Relaxed structures: R-3m CdCl2(0001) on Fd-3m Si(111)

7 cells of CdCl2(0001) on 7 of Si(111), with [5-1-40] along [2-31]; the film is strained by +0.0% and +0.0% in the plane and +0.3% along its normal. The learned potential PET-MAD placed the film on the substrate, for up to three pairs of terminations. DFT then relaxed up to 6 Å on each side of the interface, with the rest of the substrate held and the rest of the film rigid, and the same atoms of each slab alone.

The interface (28 Cd, 56 Cl, 7 H and 112 Si atoms), relaxed in r2SCAN+rVV10:
203
Lattice="-1.9202 9.9774 0 -7.6806 -6.6516 0 0 0 61.44" pbc="T T F"
H -5.749 -3.32 6.923
H -7.669 0.006 6.923
H -3.829 0.006 6.923
H -9.589 3.332 6.923
H -5.749 3.332 6.923
H -1.909 3.332 6.923
H -3.829 6.657 6.923
Si -5.752 -3.322 8.417
Si -7.672 0.004 8.417
Si -3.832 0.004 8.417
Si -9.592 3.33 8.417
Si -5.752 3.33 8.417
Si -1.911 3.33 8.417
Si -3.832 6.655 8.417
Si -7.673 -2.215 9.174
Si -3.833 -2.215 9.174
Si -5.753 1.111 9.174
Si -1.913 1.111 9.174
Si -7.673 4.437 9.174
Si -3.833 4.437 9.174
Si -1.912 7.763 9.174
Si -7.671 -2.214 11.523
Si -3.831 -2.214 11.523
Si -5.751 1.112 11.523
Si -1.911 1.112 11.523
Si -7.671 4.438 11.523
Si -3.831 4.438 11.523
Si -1.911 7.764 11.523
Si -7.671 -4.431 12.302
Si -5.751 -1.106 12.302
Si -1.911 -1.106 12.302
Si -7.671 2.22 12.302
Si -3.831 2.22 12.302
Si -5.751 5.546 12.302
Si -1.91 5.546 12.302
Si -7.681 -4.434 14.649
Si -5.76 -1.109 14.649
Si -1.92 -1.109 14.649
Si -7.681 2.217 14.649
Si -3.84 2.217 14.649
Si -5.76 5.543 14.649
Si -1.92 5.543 14.649
Si -5.76 -3.326 15.433
Si -7.681 0 15.433
Si -3.84 0 15.433
Si 0 0 15.433
Si -5.76 3.326 15.433
Si -1.92 3.326 15.433
Si -3.84 6.652 15.433
Si -5.76 -3.326 17.784
Si -7.681 0 17.784
Si -3.84 0 17.784
Si 0 0 17.784
Si -5.76 3.326 17.784
Si -1.92 3.326 17.784
Si -3.84 6.652 17.784
Si -7.681 -2.217 18.568
Si -3.84 -2.217 18.568
Si -5.76 1.109 18.568
Si -1.92 1.109 18.568
Si -7.681 4.434 18.568
Si -3.84 4.434 18.568
Si -1.92 7.76 18.568
Si -7.681 -2.217 20.92
Si -3.84 -2.217 20.92
Si -5.76 1.109 20.92
Si -1.92 1.109 20.92
Si -7.681 4.434 20.92
Si -3.84 4.434 20.92
Si -1.92 7.76 20.92
Si -7.681 -4.434 21.704
Si -5.76 -1.109 21.704
Si -1.92 -1.109 21.704
Si -7.681 2.217 21.704
Si -3.84 2.217 21.704
Si -5.76 5.543 21.704
Si -1.92 5.543 21.704
Si -7.681 -4.434 24.055
Si -5.76 -1.109 24.055
Si -1.92 -1.109 24.055
Si -7.681 2.217 24.055
Si -3.84 2.217 24.055
Si -5.76 5.543 24.055
Si -1.92 5.543 24.055
Si -5.76 -3.326 24.839
Si -7.681 0 24.839
Si -3.84 0 24.839
Si 0 0 24.839
Si -5.76 3.326 24.839
Si -1.92 3.326 24.839
Si -3.84 6.652 24.839
Si -5.773 -3.31 27.202
Si -7.694 0.008 27.211
Si -3.842 0.024 27.206
Si -0.009 0.03 27.2
Si -5.782 3.32 27.19
Si -1.924 3.321 27.186
Si -3.843 6.658 27.174
Si -3.858 4.436 27.908
Si -7.695 -2.204 27.99
Si -3.834 -2.205 27.951
Si -5.779 1.104 28.021
Si -1.923 1.117 28.016
Si -7.679 4.45 28
Si -1.94 7.79 27.964
Si -3.826 4.346 30.225
Si -3.834 -2.16 30.336
Si -1.927 7.787 30.337
Si -7.741 -2.276 30.361
Si -5.625 1.25 30.434
Si -1.904 1.314 30.369
Si -7.793 4.564 30.382
Si -5.822 -1.026 30.717
Si -7.648 2.293 30.795
Si -5.717 5.539 30.927
Si -1.913 -0.951 30.973
Si -1.992 5.549 31.016
Si -7.697 -4.373 31.421
Si -3.772 2.314 31.404
Cl -5.395 5.468 33.168
Cl -2.043 -0.901 33.281
Cd -2.362 5.359 33.491
Cl -8.197 0.665 33.935
Cl -5.931 -2.017 33.971
Cl -8.205 4.087 34.34
Cl -1.749 2.977 34.428
Cl -5.154 1.817 34.544
Cd -3.642 -2.44 34.93
Cd -1.889 8.852 35.477
Cd -7.172 -3.805 35.654
Cd -6.526 -0.084 35.786
Cl -3.319 6.731 35.821
Cd -6.206 3.644 36.042
Cd -3.099 1.69 36.18
Cl -4.821 -3.978 36.842
Cl -4.099 -0.6 36.796
Cl -0.829 0.795 37.013
Cl -7.832 -1.806 37.063
Cl -7.62 1.862 37.258
Cl -4.048 3.634 37.367
Cl -7.236 -3.867 40.054
Cl -3.67 -2.441 40.054
Cl -6.687 -0.066 40.054
Cl -3.121 1.36 40.054
Cl -6.139 3.735 40.054
Cl -2.573 5.161 40.054
Cl -2.024 8.961 40.054
Cd -5.042 -4.183 41.495
Cd -8.06 -1.807 41.495
Cd -4.494 -0.382 41.495
Cd -0.928 1.043 41.495
Cd -7.511 1.994 41.495
Cd -3.945 3.419 41.495
Cd -3.396 7.22 41.495
Cl -5.866 -2.123 42.936
Cl -2.3 -0.698 42.936
Cl -8.883 0.252 42.936
Cl -5.317 1.677 42.936
Cl -1.751 3.103 42.936
Cl -8.335 4.053 42.936
Cl -4.769 5.478 42.936
Cl -5.041 -4.183 45.863
Cl -8.059 -1.808 45.863
Cl -4.493 -0.382 45.863
Cl -0.927 1.043 45.863
Cl -7.51 1.993 45.863
Cl -3.944 3.419 45.863
Cl -3.395 7.219 45.863
Cd -5.865 -2.124 47.304
Cd -2.299 -0.699 47.304
Cd -8.883 0.251 47.304
Cd -5.316 1.677 47.304
Cd -1.75 3.102 47.304
Cd -8.334 4.052 47.304
Cd -4.768 5.478 47.304
Cl -7.237 -3.865 48.745
Cl -3.671 -2.44 48.745
Cl -6.689 -0.065 48.745
Cl -3.123 1.361 48.745
Cl -6.14 3.736 48.745
Cl -2.574 5.162 48.745
Cl -2.026 8.963 48.745
Cl -5.866 -2.125 51.706
Cl -2.3 -0.7 51.706
Cl -8.883 0.251 51.706
Cl -5.317 1.676 51.706
Cl -1.751 3.101 51.706
Cl -8.335 4.051 51.706
Cl -4.769 5.477 51.706
Cd -7.238 -3.867 53.142
Cd -3.672 -2.441 53.142
Cd -6.689 -0.066 53.142
Cd -3.123 1.36 53.142
Cd -6.141 3.735 53.142
Cd -2.575 5.16 53.142
Cd -2.026 8.961 53.142
Cl -5.044 -4.184 54.585
Cl -8.061 -1.809 54.585
Cl -4.495 -0.383 54.585
Cl -0.929 1.042 54.585
Cl -7.513 1.992 54.585
Cl -3.947 3.418 54.585
Cl -3.398 7.219 54.585

The strained slab of R-3m CdCl2(0001) alone (28 Cd and 56 Cl atoms), relaxed in r2SCAN+rVV10:
84
Lattice="-1.9202 9.9774 0 -7.6806 -6.6516 0 0 0 33.6" pbc="T T F"
Cl -5.859 -2.049 6.615
Cl -2.293 -0.624 6.615
Cl -8.877 0.326 6.615
Cl -5.311 1.752 6.615
Cl -1.745 3.177 6.615
Cl -8.328 4.127 6.615
Cl -4.762 5.552 6.615
Cd -7.23 -3.792 8.058
Cd -3.664 -2.366 8.058
Cd -6.681 0.009 8.058
Cd -3.115 1.435 8.058
Cd -6.133 3.81 8.058
Cd -2.567 5.236 8.058
Cd -2.018 9.037 8.058
Cl -5.036 -4.109 9.494
Cl -8.053 -1.734 9.494
Cl -4.487 -0.308 9.494
Cl -0.921 1.117 9.494
Cl -7.505 2.067 9.494
Cl -3.939 3.493 9.494
Cl -3.39 7.294 9.494
Cl -7.229 -3.792 12.454
Cl -3.663 -2.367 12.454
Cl -6.681 0.009 12.454
Cl -3.114 1.434 12.454
Cl -6.132 3.81 12.454
Cl -2.566 5.235 12.454
Cl -2.017 9.036 12.454
Cd -5.036 -4.109 13.895
Cd -8.053 -1.733 13.895
Cd -4.487 -0.308 13.895
Cd -0.921 1.118 13.895
Cd -7.504 2.068 13.895
Cd -3.938 3.493 13.895
Cd -3.39 7.294 13.895
Cl -5.859 -2.049 15.336
Cl -2.293 -0.624 15.336
Cl -8.877 0.327 15.336
Cl -5.311 1.752 15.336
Cl -1.745 3.177 15.336
Cl -8.328 4.127 15.336
Cl -4.762 5.553 15.336
Cl -5.035 -4.109 18.263
Cl -8.052 -1.733 18.263
Cl -4.486 -0.308 18.263
Cl -0.92 1.117 18.263
Cl -7.503 2.068 18.263
Cl -3.937 3.493 18.263
Cl -3.389 7.294 18.263
Cd -5.858 -2.05 19.703
Cd -2.292 -0.625 19.703
Cd -8.876 0.326 19.703
Cd -5.31 1.751 19.703
Cd -1.744 3.176 19.703
Cd -8.327 4.127 19.703
Cd -4.761 5.552 19.703
Cl -7.231 -3.791 21.144
Cl -3.665 -2.366 21.144
Cl -6.682 0.01 21.144
Cl -3.116 1.435 21.144
Cl -6.133 3.811 21.144
Cl -2.567 5.236 21.144
Cl -2.019 9.037 21.144
Cl -5.859 -2.051 24.106
Cl -2.293 -0.625 24.106
Cl -8.877 0.325 24.106
Cl -5.311 1.75 24.106
Cl -1.745 3.175 24.106
Cl -8.328 4.126 24.106
Cl -4.762 5.551 24.106
Cd -7.231 -3.792 25.542
Cd -3.665 -2.367 25.542
Cd -6.683 0.008 25.542
Cd -3.117 1.434 25.542
Cd -6.134 3.809 25.542
Cd -2.568 5.235 25.542
Cd -2.019 9.036 25.542
Cl -5.037 -4.11 26.985
Cl -8.055 -1.734 26.985
Cl -4.489 -0.309 26.985
Cl -0.923 1.116 26.985
Cl -7.506 2.067 26.985
Cl -3.94 3.492 26.985
Cl -3.392 7.293 26.985
